Relaxed structures: MgH4O2Br2

One point defect at a time was put into MgH4O2Br2: O interstitial; Mg interstitial; Ar interstitial. The perfect cell has 27 atoms. Its lattice was held, and the atoms relaxed.

MgH4O2Br2 (C2/m), relaxed in N12 (VASP):
{"group": "C2/m", "cell": {"a": 9.323, "b": 8.524, "c": 3.908, "beta": 114.56}, "sites": [["Br", "4i", 0.2213, 0, 0.7183], ["H", "8j", 0.0921, 0.3001, 0.0946], ["Mg", "2a", 0, 0, 0], ["O", "4g", 0, 0.2332, 0]]}

A neutral O interstitial in MgH4O2Br2 (C2/m), 27-atom cell, relaxed in PBEsol (GPAW) (doubtful):
28
Lattice="-5.9964 4.2552 3.9091 -5.9964 -4.2552 3.9091 1.8972 -4.2552 6.9828" pbc="T T T"
H -1.971 -2.541 3.217
O -1.141 -2.039 3.403
Mg -5.854 -4.255 4.107
O -5.966 -2.237 4.069
O -5.966 2.237 4.069
H -5.201 -1.626 4.224
H -5.201 1.626 4.224
Br -3.669 0 4.66
Br -4.759 -4.255 6.452
Br -9.632 0 6.65
H -3.477 -2.647 7.066
H -7.968 -1.714 7.126
O -7.138 -2.216 7.313
H -6.402 -1.534 7.267
Mg -3.323 0 7.31
H -6.402 1.534 7.267
O -2.895 -1.936 7.443
O -5.344 0 7.498
Mg -7.143 -4.255 7.635
H -2.06 -2.376 7.732
Br -0.603 -4.255 8.185
Br -5.905 0 9.292
Br -6.246 -4.255 10.074
H -4.812 -5.928 10.705
H -4.812 -2.583 10.705
H -9.473 -1.608 10.975
O -8.891 -2.319 11.352
H -8.057 -1.879 11.641

A neutral O interstitial in MgH4O2Br2 (C2/m), 27-atom cell, relaxed in N12 (VASP):
28
Lattice="-6.0424 4.262 3.9552 -6.0424 -4.262 3.9552 1.8708 -4.262 7.0024" pbc="T T T"
H -2.004 -2.501 3.259
O -1.198 -2.009 3.449
O -5.999 -2.263 4.128
O -5.999 2.263 4.128
Mg -5.904 -4.262 4.183
H -5.247 -1.673 4.273
H -5.247 1.673 4.273
Br -3.699 0 4.69
Br -4.843 -4.262 6.537
Br -9.758 0 6.723
H -3.518 -2.614 7.102
H -8.047 -1.761 7.214
H -6.504 -1.623 7.346
Mg -3.384 0 7.336
H -6.504 1.623 7.346
O -7.241 -2.253 7.404
O -2.93 -1.915 7.423
O -5.345 0 7.571
Mg -7.23 -4.262 7.731
H -2.112 -2.328 7.718
Br -0.612 -4.262 8.214
Br -5.928 0 9.323
Br -6.315 -4.262 10.149
H -4.864 -5.983 10.808
H -4.864 -2.541 10.808
H -9.56 -1.648 11.057
O -8.972 -2.347 11.378
H -8.155 -1.934 11.673

A neutral Ar interstitial in MgH4O2Br2 (C2/m), 27-atom cell, relaxed in PBEsol (GPAW) (doubtful):
{"group": "C2/m", "cell": {"a": 14.316, "b": 8.51, "c": 8.471, "beta": 125.62}, "sites": [["Ar", "2c", 0, 0, 0.5], ["Br", "4i", 0.0024, 0.5, 0.2811], ["Br", "4i", 0.1721, 0, 0.3874], ["Br", "4i", 0.1744, 0, 0.9565], ["H", "8j", 0.0012, 0.3056, 0.0951], ["H", "8j", 0.1765, 0.1948, 0.5824], ["H", "8j", 0.1771, 0.1938, 0.771], ["Mg", "2a", 0, 0, 0], ["Mg", "4i", 0.1656, 0.5, 0.667], ["O", "4g", 0, 0.2361, 0], ["O", "8j", 0.1757, 0.2636, 0.676]]}

A neutral Ar interstitial in MgH4O2Br2 (C2/m), 27-atom cell, relaxed in N12 (VASP):
{"group": "C2/m", "cell": {"a": 14.444, "b": 8.524, "c": 8.48, "beta": 125.73}, "sites": [["Ar", "2c", 0, 0, 0.5], ["Br", "4i", 0.001, 0.5, 0.281], ["Br", "4i", 0.1729, 0, 0.3872], ["Br", "4i", 0.1738, 0, 0.9585], ["H", "8j", 0.0006, 0.2999, 0.0927], ["H", "8j", 0.1753, 0.2004, 0.5833], ["H", "8j", 0.1758, 0.2, 0.7681], ["Mg", "2a", 0, 0, 0], ["Mg", "4i", 0.1658, 0.5, 0.6663], ["O", "4g", 0, 0.2331, 0], ["O", "8j", 0.1733, 0.2666, 0.6736]]}
